Relaxed surfaces of Co4MnScAl2 (I41/amd)

Miller indices refer to the conventional cell with roughly a = 5.8 Å, c = 11.7 Å. A slab's termination, or an adsorbate's site, needn't be the most stable one. Unless it was free, the lattice is the bulk crystal's, which may come from another functional.

A (110) slab (24 Al, 48 Co, 12 Mn and 12 Sc atoms), relaxed in r2SCAN:
96
Lattice="7.1035 0 0 2.5056 13.485 0 0 0 25.3579" pbc="T T F"
Sc 8.179 6.58 7.308
Sc 5.88 13.322 7.308
Co 3.401 2.45 7.421
Co 8.205 9.192 7.421
Co 5.85 0.66 7.534
Mn 5.828 3.168 7.534
Co 1.13 3.975 7.513
Co 3.551 7.403 7.534
Mn 3.529 9.911 7.534
Co 5.934 10.717 7.513
Al 1.01 1.478 7.581
Al 3.483 4.926 7.564
Al 5.815 8.22 7.581
Al 8.288 11.668 7.564
Co 5.757 5.688 7.687
Co 3.458 12.431 7.687
Al 4.598 1.485 9.517
Co 4.715 4.125 9.505
Co 2.288 5.775 9.546
Al 2.299 8.227 9.517
Co 2.416 10.868 9.505
Co 7.092 12.518 9.546
Co 2.229 0.614 9.58
Co 6.936 2.356 9.551
Sc 2.284 3.183 9.576
Al 7.062 4.9 9.598
Mn 4.637 6.624 9.608
Co 7.033 7.357 9.58
Co 4.637 9.098 9.551
Sc 7.088 9.926 9.576
Al 4.763 11.643 9.598
Mn 9.441 13.366 9.608
Co 5.677 0.616 11.603
Al 0.983 1.473 11.607
Al 3.396 4.866 11.635
Co 5.826 5.73 11.588
Mn 8.18 6.479 11.6
Co 3.378 7.359 11.603
Al 5.787 8.215 11.607
Al 8.201 11.609 11.635
Co 3.527 12.472 11.588
Mn 5.881 13.221 11.6
Co 3.339 2.235 11.723
Sc 5.73 3.179 11.654
Co 1.073 4.009 11.687
Co 8.144 8.978 11.723
Sc 3.431 9.922 11.654
Co 5.877 10.752 11.687
Co 2.204 0.677 13.611
Co 7.009 7.419 13.611
Al 4.547 1.459 13.742
Co 6.968 2.302 13.729
Mn 2.179 3.145 13.732
Al 6.953 4.789 13.704
Co 2.171 5.642 13.66
Sc 4.603 6.496 13.692
Al 2.248 8.201 13.742
Co 4.669 9.045 13.729
Mn 6.984 9.888 13.732
Al 4.654 11.532 13.704
Co 6.976 12.385 13.66
Sc 9.407 13.238 13.692
Co 4.516 3.936 13.764
Co 2.217 10.678 13.764
Mn 5.726 3.011 15.7
Mn 3.427 9.753 15.7
Co 5.698 0.561 15.792
Al 0.942 1.436 15.816
Co 3.327 2.315 15.79
Co 0.949 3.885 15.799
Al 3.278 4.772 15.767
Co 5.664 5.522 15.81
Sc 8.055 6.493 15.773
Co 3.399 7.303 15.792
Al 5.746 8.178 15.816
Co 8.132 9.057 15.79
Co 5.754 10.627 15.799
Al 8.082 11.515 15.767
Co 3.365 12.265 15.81
Sc 5.756 13.235 15.773
Co 4.597 3.871 17.687
Co 2.298 10.613 17.687
Al 4.509 1.379 17.81
Co 6.775 2.237 17.805
Al 6.857 4.735 17.808
Co 2.11 5.67 17.832
Mn 4.51 6.433 17.763
Al 2.21 8.121 17.81
Co 4.476 8.979 17.805
Al 4.558 11.477 17.808
Co 6.914 12.413 17.832
Mn 9.315 13.176 17.763
Co 2.102 0.461 17.914
Co 6.907 7.203 17.914
Sc 2.139 3.075 18.049
Sc 6.943 9.818 18.049

A (110) slab (24 Al, 48 Co, 12 Mn and 12 Sc atoms), relaxed in r2SCAN:
96
Lattice="7.1035 0 0 2.5056 13.485 0 0 0 25.4283" pbc="T T F"
Sc 2.381 3.338 7.363
Sc 7.186 10.08 7.363
Co 7.02 2.509 7.52
Co 4.843 4.212 7.483
Co 4.721 9.252 7.52
Co 2.544 10.954 7.483
Co 2.397 0.742 7.637
Al 4.73 1.616 7.614
Al 7.14 5.08 7.614
Co 2.37 5.953 7.586
Mn 4.778 6.732 7.646
Co 7.201 7.485 7.637
Al 2.431 8.359 7.614
Al 4.841 11.823 7.614
Co 7.175 12.695 7.586
Mn 9.583 13.475 7.646
Co 5.848 0.766 9.627
Al 1.135 1.668 9.578
Co 3.466 2.433 9.641
Sc 5.884 3.354 9.631
Co 1.243 4.169 9.6
Al 3.538 5 9.581
Co 5.978 5.917 9.609
Mn 1.234 6.641 9.605
Co 3.549 7.508 9.627
Al 5.939 8.411 9.578
Co 8.271 9.175 9.641
Sc 3.585 10.097 9.631
Co 6.047 10.911 9.6
Al 8.343 11.743 9.581
Co 3.679 12.66 9.609
Mn 6.038 13.383 9.605
Co 2.351 0.832 11.589
Co 2.333 5.785 11.643
Co 7.156 7.575 11.589
Co 7.137 12.527 11.643
Al 4.693 1.619 11.703
Co 7.095 2.467 11.72
Mn 2.326 3.302 11.683
Co 4.67 4.094 11.743
Al 7.105 4.955 11.666
Sc 4.749 6.649 11.709
Al 2.394 8.362 11.703
Co 4.797 9.21 11.72
Mn 7.131 10.045 11.683
Co 2.371 10.837 11.743
Al 4.806 11.697 11.666
Sc 9.554 13.391 11.709
Co 3.497 2.452 13.702
Mn 5.857 3.193 13.722
Co 1.07 4.067 13.713
Sc 8.213 6.649 13.74
Co 8.302 9.195 13.702
Mn 3.558 9.935 13.722
Co 5.875 10.809 13.713
Sc 5.914 13.391 13.74
Co 5.833 0.744 13.804
Al 1.066 1.573 13.763
Al 3.467 4.935 13.751
Co 5.832 5.681 13.826
Co 3.534 7.487 13.804
Al 5.871 8.315 13.763
Al 8.272 11.677 13.751
Co 3.533 12.423 13.826
Co 2.188 0.621 15.839
Co 6.912 2.36 15.821
Sc 2.261 3.196 15.81
Co 4.709 4.071 15.788
Co 2.304 5.769 15.825
Mn 4.648 6.579 15.799
Co 6.992 7.363 15.839
Co 4.613 9.102 15.821
Sc 7.066 9.938 15.81
Co 2.41 10.814 15.788
Co 7.109 12.511 15.825
Mn 9.452 13.322 15.799
Al 4.621 1.514 15.862
Al 7.018 4.887 15.874
Al 2.322 8.257 15.862
Al 4.719 11.63 15.874
Co 5.836 0.597 17.837
Al 1.022 1.464 17.789
Al 3.45 4.911 17.788
Co 5.753 5.784 17.822
Mn 8.18 6.528 17.818
Co 3.537 7.34 17.837
Al 5.826 8.206 17.789
Al 8.255 11.654 17.788
Co 3.454 12.527 17.822
Mn 5.881 13.27 17.818
Co 3.334 2.323 17.944
Co 1.149 4.01 17.916
Co 8.139 9.066 17.944
Co 5.954 10.752 17.916
Sc 5.792 3.215 18.107
Sc 3.493 9.958 18.107

A (101) slab (8 Al, 16 Co, 4 Mn and 4 Sc atoms, net moment 2.6 μB), relaxed in r2SCAN with the first 12 atoms held:
32
Lattice="5.9335 0 0 -2.9667 6.4543 0 0 0 24.5728" pbc="T T F"
Co -1.475 5.758 10.618
Co 1.475 5.758 10.618
Al 0 1.235 11.305
Sc 2.967 1.303 11.309
Co -1.352 3.216 11.948
Co 1.352 3.216 11.948
Sc 2.967 5.112 12.625
Al 0 5.183 12.628
Co 1.471 0.669 13.293
Co 4.463 0.669 13.293
Mn 0 2.559 13.915
Al 2.967 2.551 13.907
Sc 2.967 2.553 7.318
Al 0 2.633 7.6
Co -1.442 4.514 8.07
Co 1.442 4.514 8.07
Mn 2.967 6.442 8.732
Al 0 6.401 8.79
Co 1.481 1.916 9.312
Co 4.452 1.916 9.312
Al 2.967 3.875 9.941
Mn 0 3.875 9.965
Co -1.458 4.479 14.633
Co 1.458 4.479 14.633
Mn 2.967 0.022 14.974
Al 2.967 6.392 15.168
Co 1.395 1.811 15.851
Co 4.539 1.811 15.851
Al 0 3.78 16.46
Sc 2.967 3.738 16.701
Co -1.19 5.982 16.942
Co 1.19 5.982 16.942

A (103) slab (16 Al, 32 Co, 8 Mn and 8 Sc atoms, net moment 1.9 μB), relaxed in r2SCAN with the first 24 atoms held:
64
Lattice="5.9335 0 0 -2.9667 10.436 0 0 0 27.2652" pbc="T T F"
Co 1.403 1.246 11.405
Co 4.531 1.246 11.405
Al 0 3.242 11.841
Sc 2.967 3.236 11.771
Co -1.475 5.309 12.155
Co 1.475 5.309 12.155
Al 0 7.268 12.596
Mn 2.967 7.26 12.604
Co -1.615 9.296 13.004
Co 1.615 9.296 13.004
Mn 0 0.926 13.414
Al 2.967 0.874 13.412
Co 1.496 2.83 13.851
Co 4.438 2.83 13.851
Sc 0 4.879 14.226
Al 2.967 4.874 14.158
Co -1.564 6.876 14.605
Co 1.564 6.876 14.605
Sc 0 8.866 14.971
Al 2.967 8.872 15.042
Co 1.475 0.503 15.356
Co 4.458 0.503 15.356
Al 0 2.462 15.796
Mn 2.967 2.455 15.805
Co 1.438 1.617 7.484
Co 4.496 1.617 7.484
Sc 2.967 4.013 7.612
Al 0 3.751 7.773
Co -1.2 5.897 8.284
Co 1.2 5.897 8.284
Sc 2.967 7.935 8.305
Al 0 8.056 8.621
Co -1.456 10.169 8.875
Co 1.456 10.169 8.875
Al 2.967 1.693 9.437
Mn 0 1.644 9.481
Co 1.418 3.663 9.755
Co 4.516 3.663 9.755
Al 2.967 5.659 10.144
Mn 0 5.717 10.306
Co -1.535 7.623 10.567
Co 1.535 7.623 10.567
Al 2.967 9.651 10.884
Sc 0 9.674 10.994
Co 1.561 4.472 16.232
Co 4.373 4.472 16.232
Al 0 6.461 16.642
Mn 2.967 6.551 16.584
Co -1.473 8.446 17.035
Co 1.473 8.446 17.035
Sc 0 0.046 17.385
Al 2.967 0.081 17.354
Co 1.523 2.105 17.829
Co 4.411 2.105 17.829
Al 2.967 4.076 18.154
Sc 0 4.11 18.392
Co -1.647 6.16 18.526
Co 1.647 6.16 18.526
Mn 0 8.027 18.942
Al 2.967 8.178 19.033
Co -1.361 10.104 19.387
Co 1.361 10.104 19.387
Al 0 1.464 19.738
Mn 2.967 1.801 19.79

A (001) slab (16 Al, 32 Co, 8 Mn and 8 Sc atoms), relaxed in r2SCAN with the first 32 atoms held:
64
Lattice="5.9335 0 0 0 11.548 0 0 0 25.0474" pbc="T T F"
Co 1.475 1.52 10.327
Co 4.458 1.52 10.327
Co 1.475 7.294 10.327
Co 4.458 7.294 10.327
Co 1.496 4.291 10.365
Co 4.438 4.291 10.365
Co 1.496 10.065 10.365
Co 4.438 10.065 10.365
Sc 0 0.014 11.812
Al 2.967 0.048 11.753
Al 0 2.906 11.779
Mn 2.967 2.895 11.782
Sc 0 5.788 11.812
Al 2.967 5.822 11.753
Al 0 8.68 11.779
Mn 2.967 8.669 11.782
Co 1.564 1.467 13.235
Co 4.369 1.467 13.235
Co 1.615 4.368 13.244
Co 4.319 4.368 13.244
Co 1.564 7.241 13.235
Co 4.369 7.241 13.235
Co 1.615 10.142 13.244
Co 4.319 10.142 13.244
Sc 0 2.92 14.643
Sc 0 8.694 14.643
Al 0 0.044 14.7
Mn 2.967 0.087 14.73
Al 2.967 2.886 14.705
Al 0 5.818 14.7
Mn 2.967 5.861 14.73
Al 2.967 8.66 14.705
Co 1.285 1.509 7.349
Co 4.648 1.509 7.349
Co 1.285 7.283 7.349
Co 4.648 7.283 7.349
Co 1.187 4.346 7.352
Co 4.747 4.346 7.352
Co 1.187 10.12 7.352
Co 4.747 10.12 7.352
Sc 2.967 0.001 8.785
Sc 2.967 5.775 8.785
Al 2.967 2.91 8.857
Al 2.967 8.684 8.857
Al 0 0.023 8.977
Mn 0 2.947 8.985
Al 0 5.797 8.977
Mn 0 8.721 8.985
Co 1.501 1.477 16.214
Co 4.432 1.477 16.214
Co 1.514 4.382 16.19
Co 4.42 4.382 16.19
Co 1.501 7.251 16.214
Co 4.432 7.251 16.214
Co 1.514 10.156 16.19
Co 4.42 10.156 16.19
Al 2.967 0.042 17.422
Al 2.967 5.816 17.422
Al 0 2.935 17.455
Al 0 8.709 17.455
Mn 0 0.03 17.567
Mn 0 5.804 17.567
Sc 2.967 2.935 17.732
Sc 2.967 8.709 17.732

A (105) slab (24 Al, 48 Co, 12 Mn and 12 Sc atoms, net moment 2.6 μB), relaxed in r2SCAN with the first 36 atoms held:
96
Lattice="5.9335 0 0 2.9667 15.528 0 0 0 27.5909" pbc="T T F"
Al 2.967 12.331 11.492
Mn 5.933 12.359 11.536
Co 1.615 1.358 11.752
Co 4.319 1.358 11.752
Mn 2.967 5.894 11.999
Al 5.933 5.905 12
Co 4.458 10.518 12.287
Co 7.409 10.518 12.287
Sc 2.967 15.02 12.511
Al 5.933 14.966 12.556
Co 1.564 4.027 12.814
Co 4.369 4.027 12.814
Al 2.967 8.621 13.062
Sc 5.933 8.567 13.104
Co 4.438 13.075 13.354
Co 7.429 13.075 13.354
Al 5.933 2.161 13.644
Mn 2.967 2.189 13.688
Co 1.615 6.716 13.903
Co 4.319 6.716 13.903
Mn 2.967 11.252 14.15
Al 5.933 11.263 14.151
Co 1.491 0.348 14.438
Co 4.442 0.348 14.438
Al 2.967 4.796 14.707
Sc 5.933 4.851 14.662
Co 4.369 9.385 14.965
Co 7.498 9.385 14.965
Al 2.967 13.979 15.213
Sc 5.933 13.926 15.255
Co 1.471 2.906 15.505
Co 4.463 2.906 15.505
Mn 2.967 7.547 15.839
Al 5.933 7.519 15.795
Co 4.319 12.074 16.054
Co 7.548 12.074 16.054
Co 4.703 6.316 7.6
Co 7.163 6.487 7.574
Al 2.961 10.607 7.816
Mn 5.939 10.767 7.791
Co 1.594 0.185 7.993
Co 4.338 0.179 7.992
Sc 2.977 4.251 7.97
Al 5.938 4.254 8.253
Co 4.493 8.777 8.432
Co 7.376 8.792 8.452
Sc 2.966 13.488 8.562
Al 5.934 13.544 8.763
Co 1.448 2.297 8.982
Co 4.486 2.292 8.985
Al 2.981 6.988 9.332
Mn 5.924 7.054 9.547
Co 4.521 11.625 9.566
Co 7.349 11.625 9.571
Mn 2.97 0.53 9.95
Al 5.931 0.517 9.907
Co 1.514 5.146 10.039
Co 4.415 5.136 10.063
Sc 2.969 9.651 10.365
Al 5.934 9.651 10.373
Co 4.477 14.179 10.621
Co 7.389 14.177 10.623
Al 2.965 3.263 10.837
Sc 5.935 3.211 10.925
Co 1.523 7.732 11.236
Co 4.409 7.733 11.243
Al 2.966 1.076 16.341
Mn 5.934 1.071 16.313
Co 1.488 5.697 16.594
Co 4.446 5.697 16.595
Sc 5.933 10.209 16.802
Al 2.967 10.159 16.896
Co 4.428 14.754 17.159
Co 7.439 14.754 17.158
Sc 2.967 3.745 17.397
Al 5.934 3.762 17.403
Co 4.394 8.288 17.743
Co 7.473 8.288 17.743
Mn 2.966 12.888 17.88
Al 5.934 12.881 17.895
Co 1.405 1.793 18.261
Co 4.529 1.793 18.259
Al 2.967 6.417 18.418
Mn 5.934 6.448 18.418
Co 4.485 11.075 18.793
Co 7.381 11.074 18.793
Al 2.967 15.371 18.987
Sc 5.934 15.444 19.194
Co 1.458 4.564 19.334
Co 4.476 4.564 19.333
Al 5.933 9.164 19.401
Sc 2.967 9.185 19.703
Co 4.328 13.215 19.794
Co 7.539 13.215 19.794
Al 2.967 2.748 19.994
Mn 5.932 2.621 20.07

A (211) slab (24 Al, 48 Co, 12 Mn and 12 Sc atoms, net moment 0.1 μB), relaxed in r2SCAN with the first 42 atoms held:
96
Lattice="7.1035 0 0 0.0276 10.8495 0 0 0 30.1896" pbc="T T F"
Co 6.942 5.304 11.84
Co 3.398 10.724 11.854
Al 4.611 4.545 12.199
Mn 1.08 9.92 12.187
Co 5.825 9.235 12.453
Co 2.192 3.766 12.593
Mn 6.951 3.019 12.847
Al 3.406 8.437 12.841
Co 4.619 2.261 13.183
Co 1.071 7.679 13.204
Al 2.231 1.462 13.506
Sc 5.732 6.893 13.477
Co 6.983 0.691 13.691
Co 3.335 6.044 13.918
Al 0.97 5.311 14.108
Sc 4.598 10.731 14.137
Co 5.696 4.491 14.426
Co 2.165 9.921 14.412
Mn 3.379 3.687 14.759
Al 6.937 9.162 14.771
Co 1.02 3.002 15.025
Co 4.518 8.382 15.165
Al 5.705 2.204 15.413
Mn 2.174 7.635 15.419
Co 3.37 1.446 15.776
Co 6.946 6.878 15.754
Sc 0.928 0.66 16.049
Al 4.557 6.079 16.078
Co 2.206 5.308 16.262
Co 5.661 10.661 16.49
Sc 6.897 4.498 16.708
Al 3.297 9.928 16.68
Co 4.464 3.688 16.984
Co 0.919 9.108 16.998
Al 2.133 2.929 17.342
Mn 5.706 8.303 17.33
Co 3.347 7.618 17.596
Co 6.817 2.15 17.737
Mn 4.473 1.403 17.99
Al 0.927 6.821 17.985
Co 2.141 0.645 18.326
Co 5.696 6.063 18.347
Co 5.048 5.599 7.536
Mn 2.39 4.678 7.819
Al 5.751 9.865 7.92
Co 7.032 4.157 8.055
Sc 1.058 8.359 8.162
Co 3.538 9.297 8.202
Al 4.746 3.196 8.366
Co 2.458 2.266 8.544
Sc 7.054 1.511 8.769
Co 5.757 7.637 8.783
Al 3.442 6.943 8.994
Co 4.527 0.675 9.169
Co 1.056 6.11 9.276
Al 2.254 10.749 9.693
Mn 5.849 5.308 9.75
Co 3.511 4.65 9.934
Co 7.026 9.991 9.964
Al 1.072 3.793 10.266
Mn 4.635 9.244 10.326
Co 2.265 8.479 10.548
Co 5.868 3.01 10.59
Sc 3.407 2.273 10.907
Al 7.025 7.703 10.901
Co 4.679 6.933 11.16
Co 0.982 1.428 11.263
Al 5.748 0.68 11.485
Sc 2.252 6.122 11.57
Sc 3.287 5.268 18.62
Al 6.874 10.717 18.71
Co 4.557 9.929 18.926
Co 0.906 4.38 19.009
Al 5.62 3.676 19.269
Sc 2.106 9.122 19.282
Co 6.762 8.359 19.586
Co 3.277 2.889 19.655
Mn 0.907 2.077 19.868
Al 4.459 7.583 19.905
Co 5.609 1.405 20.258
Co 2.072 6.733 20.277
Mn 6.88 6.02 20.371
Al 3.284 0.607 20.488
Co 4.558 5.3 20.979
Co 1.021 10.692 21.069
Al 2.07 4.428 21.188
Sc 5.585 9.889 21.411
Co 6.795 3.782 21.476
Co 3.105 9.027 21.583
Al 0.779 8.163 21.793
Co 1.973 2.058 22.01
Sc 4.409 3.009 22.072
Co 5.567 7.049 22.085
Al 6.861 1.511 22.313
Mn 3.036 6.624 22.519
Co 0.539 5.751 22.608
